Relaxed structures: F-43m NbRuSb(110) on F-43m BAs(110)

2 cells of NbRuSb(110) on 3 of BAs(110), with [001] along [1-1-2]; the film is strained by −4.8% and −4.8% in the plane and +4.8% along its normal. The learned potential PET-MAD placed the film on the substrate, for up to three pairs of terminations. DFT then relaxed up to 6 Å on each side of the interface, with the rest of the substrate held and the rest of the film rigid, and the same atoms of each slab alone.

The strained slab of F-43m NbRuSb(110) alone (22 Nb, 22 Ru and 22 Sb atoms), relaxed in r2SCAN+rVV10:
66
Lattice="3.3803 4.7805 0 -6.7606 4.7805 0 0 0 38.4" pbc="T T F"
Sb -2.66 3.292 7.545
Sb -6.041 5.683 7.545
Ru -0.005 3.462 7.979
Nb -0.866 5.829 7.999
Ru -3.385 5.852 7.979
Nb -4.247 8.22 7.999
Nb -0.812 2.321 10.045
Nb -4.192 4.711 10.045
Ru 0.016 7.077 10.075
Ru -3.364 9.467 10.075
Sb 0.834 4.649 10.159
Sb -2.546 7.039 10.159
Sb -2.564 3.429 12.356
Ru 0.024 3.503 12.384
Sb -5.944 5.819 12.356
Ru -3.356 5.894 12.384
Nb -0.826 5.887 12.388
Nb -4.206 8.277 12.388
Nb -0.828 2.297 14.644
Sb 0.816 4.623 14.646
Nb -4.208 4.688 14.644
Sb -2.564 7.013 14.646
Ru 0.023 7.087 14.645
Ru -3.357 9.477 14.645
Sb -2.564 3.428 16.926
Ru 0.023 3.502 16.925
Sb -5.945 5.818 16.926
Ru -3.357 5.892 16.925
Nb -0.828 5.883 16.924
Nb -4.208 8.273 16.924
Nb -0.828 2.297 19.203
Sb 0.816 4.623 19.205
Nb -4.208 4.688 19.203
Sb -2.564 7.013 19.205
Ru 0.023 7.087 19.205
Ru -3.357 9.477 19.205
Sb -2.564 3.428 21.485
Ru 0.023 3.502 21.484
Sb -5.945 5.818 21.485
Ru -3.357 5.892 21.484
Nb -0.828 5.883 21.483
Nb -4.208 8.273 21.483
Nb -0.828 2.297 23.762
Sb 0.816 4.623 23.765
Nb -4.208 4.688 23.762
Sb -2.564 7.013 23.765
Ru 0.023 7.087 23.764
Ru -3.357 9.477 23.764
Ru 0.017 3.497 26.016
Ru -3.363 5.888 26.016
Nb -0.833 5.878 26.012
Nb -4.214 8.268 26.012
Sb -2.568 3.425 26.054
Sb -5.948 5.815 26.054
Sb 0.811 4.623 28.257
Sb -2.57 7.013 28.257
Ru 0 7.063 28.302
Ru -3.38 9.453 28.302
Nb -0.84 2.29 28.363
Nb -4.22 4.681 28.363
Ru 0.013 3.497 30.457
Nb -0.863 5.845 30.453
Ru -3.367 5.887 30.457
Nb -4.243 8.235 30.453
Sb -2.628 3.348 30.768
Sb -6.009 5.738 30.768
